Relaxed structures from a DFT study of these cases:
- the reaction Ni* + NMe3(g) → Ni(NMe3)* at a top Ni atom (originally bonded to 5 Cl) on NiCl2(10-14)
- the reaction Ni(NMe3)* + 2 Cl* → Ni vacancy + NiCl2(NMe3)(g) at a top Ni atom (originally bonded to 5 Cl) on NiCl2(10-14)
- the reaction Ni* + 2 Cl* → Ni vacancy + NiCl2(g) at a top Ni atom (originally bonded to 5 Cl) on NiCl2(10-14)
- the reaction Ni* + 2 Cl* + NMe3(g) → Ni vacancy + NiCl2(NMe3)(g) at a top Ni atom (originally bonded to 5 Cl) on NiCl2(10-14)
- the etch reaction NiCl2(s) + NMe3(g) → NiCl2(NMe3)(g) of bulk NiCl2 (R-3m)
- a top Ni atom (originally bonded to 5 Cl) carrying 1 NMe3 on NiCl2(10-14)

They can include metastable forms and reference structures, such as a clean host or a free molecule. Learned potentials proposed many of the starting structures, and made any amorphous part.

A slab (C3Cl48H9NNi24, net moment 48 μB), relaxed in r2SCAN+rVV10 with the first 18 atoms held:
85
Lattice="12.4831 0 0 -4.6805 11.5724 0 0 0 27.5" pbc="T T F"
Cl 9.55 1.821 6
Cl 6.689 3.749 6
Cl 3.828 5.678 6
Cl 0.968 7.607 6
Cl -1.893 9.536 6
Cl 7.73 11.464 6
Cl 4.924 1.132 6.312
Cl 2.064 3.06 6.312
Cl -0.797 4.989 6.312
Cl 8.825 6.918 6.312
Cl 5.965 8.847 6.312
Cl 3.104 10.775 6.312
Ni 7.295 1.563 6.384
Ni 4.435 3.492 6.384
Ni 1.574 5.42 6.384
Ni -1.287 7.349 6.384
Ni 8.336 9.278 6.384
Ni 5.475 11.207 6.384
Cl 2.519 0.641 8.75
Ni 4.87 1.047 8.717
Cl 7.227 1.459 8.704
Ni 1.998 2.971 8.716
Cl 4.362 3.383 8.7
Ni -0.857 4.901 8.726
Cl 1.503 5.313 8.701
Cl 6.411 6.432 8.749
Ni 8.766 6.824 8.717
Cl -1.361 7.243 8.701
Ni 5.906 8.764 8.717
Cl 8.264 9.169 8.701
Ni 3.049 10.694 8.72
Cl 5.404 11.105 8.705
Cl -0.354 2.574 8.766
Cl 9.28 4.494 8.766
Cl 3.554 8.363 8.757
Cl 0.698 10.289 8.756
Ni 2.475 0.576 11.134
Cl 4.824 0.975 11.11
Cl 1.969 2.901 11.099
Cl -0.892 4.851 11.118
Ni 6.367 6.367 11.134
Cl 8.712 6.769 11.1
Ni 3.509 8.298 11.141
Cl 5.858 8.694 11.109
Ni 0.656 10.222 11.141
Cl 2.999 10.623 11.113
Cl 0.125 0.161 11.152
Ni -0.401 2.511 11.16
Cl 6.863 4.033 11.153
Ni 9.239 4.426 11.161
Cl 4.005 5.954 11.165
Cl 1.149 7.879 11.172
Cl -1.701 9.802 11.165
Cl 9.757 2.128 11.314
Ni 0.056 0.055 13.457
Ni 6.793 3.931 13.459
Ni 3.933 5.848 13.478
Ni 1.084 7.778 13.486
Ni -1.774 9.699 13.48
Cl 2.432 0.475 13.554
Cl -0.328 2.429 13.55
Cl 9.137 4.46 13.552
Cl 6.29 6.289 13.553
Cl 3.448 8.211 13.559
Cl 0.596 10.133 13.56
Cl 5.616 11.394 13.842
Cl 7.419 1.77 13.853
Ni 9.763 2.128 13.898
Cl 4.538 3.663 13.873
Cl 1.681 5.591 13.902
Cl -1.169 7.515 13.901
Cl 8.457 9.438 13.873
H -0.757 3.71 15.79
H 10.189 4.577 15.912
N 10.025 2.469 16.018
H 11.772 1.299 16.167
H 8.14 3.372 16.274
C 10.757 3.729 16.284
H 10.265 0.427 16.496
C 10.79 1.368 16.635
H 8.167 1.625 16.552
C 8.718 2.551 16.696
H 10.905 3.84 17.364
H 10.923 1.566 17.705
H 8.868 2.732 17.767

A slab (C3Cl48H9NNi24, net moment 48 μB), relaxed in r2SCAN+rVV10 with the first 18 atoms held:
85
Lattice="12.4831 0 0 -4.6805 11.5724 0 0 0 27.5" pbc="T T F"
Cl 9.55 1.821 6
Cl 6.689 3.749 6
Cl 3.828 5.678 6
Cl 0.968 7.607 6
Cl -1.893 9.536 6
Cl 7.73 11.464 6
Cl 4.924 1.132 6.312
Cl 2.064 3.06 6.312
Cl -0.797 4.989 6.312
Cl 8.825 6.918 6.312
Cl 5.965 8.847 6.312
Cl 3.104 10.775 6.312
Ni 7.295 1.563 6.384
Ni 4.435 3.492 6.384
Ni 1.574 5.42 6.384
Ni -1.287 7.349 6.384
Ni 8.336 9.278 6.384
Ni 5.475 11.207 6.384
Cl 2.52 0.642 8.749
Ni 4.867 1.047 8.717
Cl 7.224 1.457 8.702
Ni 1.995 2.97 8.72
Cl 4.36 3.384 8.7
Ni -0.859 4.897 8.729
Cl 1.499 5.311 8.702
Cl 6.415 6.431 8.748
Ni 8.767 6.821 8.721
Cl -1.361 7.239 8.702
Ni 5.907 8.763 8.716
Cl 8.266 9.165 8.7
Ni 3.049 10.692 8.721
Cl 5.403 11.105 8.702
Cl -0.356 2.572 8.767
Cl 9.28 4.494 8.768
Cl 3.555 8.363 8.755
Cl 0.698 10.288 8.754
Cl 0.128 0.158 11.145
Ni 2.475 0.581 11.133
Cl 4.825 0.978 11.109
Cl 1.958 2.901 11.106
Cl 6.864 4.037 11.148
Cl -0.898 4.842 11.124
Ni 6.371 6.371 11.133
Cl 8.718 6.761 11.109
Ni 3.513 8.302 11.14
Cl 5.861 8.695 11.106
Ni 0.658 10.227 11.141
Cl 3.001 10.625 11.113
Ni -0.413 2.503 11.164
Ni 9.238 4.415 11.17
Cl 4.006 5.96 11.167
Cl 1.153 7.886 11.173
Cl -1.697 9.808 11.169
Cl 9.743 2.11 11.293
Ni 0.058 0.046 13.444
Ni 6.787 3.937 13.45
Ni 3.937 5.859 13.479
Ni 1.088 7.782 13.486
Ni -1.766 9.706 13.484
Cl 2.429 0.484 13.554
Cl -0.389 2.412 13.554
Cl 9.145 4.403 13.561
Cl 6.301 6.293 13.554
Cl 3.452 8.218 13.561
Cl 0.601 10.14 13.563
Cl 7.348 1.749 13.784
Cl 5.618 11.311 13.775
Ni 9.691 2.014 13.859
Cl 4.535 3.675 13.878
Cl 1.685 5.598 13.897
Cl -1.162 7.522 13.896
Cl 8.471 9.436 13.881
N 9.751 2.031 16.019
H 9.183 0.006 16.17
H 11.471 0.827 16.153
H -0.698 2.578 16.196
H 8.276 3.52 16.21
H 9.945 4.124 16.203
H 7.846 1.163 16.271
C 11.116 1.787 16.525
C 8.874 0.971 16.564
C 9.292 3.327 16.552
H 11.103 1.759 17.621
H 9.3 3.304 17.648
H 8.95 0.964 17.657

A molecule (C3Cl2H9NNi, net moment 2 μB), relaxed in r2SCAN+rVV10:
16
C3Cl2H9NNi
Ni -2.001 0.169 -0.176
Cl -2.743 -1.309 1.147
Cl -2.329 1.275 -1.946
N 0.017 0.05 0.033
C 0.7 1.222 -0.55
C 0.415 -1.17 -0.694
C 0.386 -0.073 1.456
H 0.436 1.309 -1.6
H 1.784 1.111 -0.441
H 0.376 2.123 -0.032
H -0.098 -2.026 -0.26
H 0.132 -1.07 -1.741
H 1.499 -1.316 -0.623
H 1.474 -0.164 1.553
H -0.102 -0.945 1.881
H 0.054 0.815 1.993

A molecule (C3Cl2H9NNi), relaxed in r2SCAN+rVV10:
16
C3Cl2H9NNi
Ni -1.895 0.165 -0.188
Cl -2.709 -0.052 1.721
Cl -2.03 0.487 -2.26
N -0.041 -0.001 0.013
C 0.59 1.268 -0.431
C 0.431 -1.126 -0.835
C 0.372 -0.267 1.415
H 0.346 1.445 -1.473
H 1.674 1.187 -0.296
H 0.207 2.084 0.179
H -0.07 -2.039 -0.521
H 0.194 -0.918 -1.873
H 1.512 -1.237 -0.7
H 1.463 -0.353 1.44
H -0.086 -1.19 1.758
H 0.043 0.549 2.05
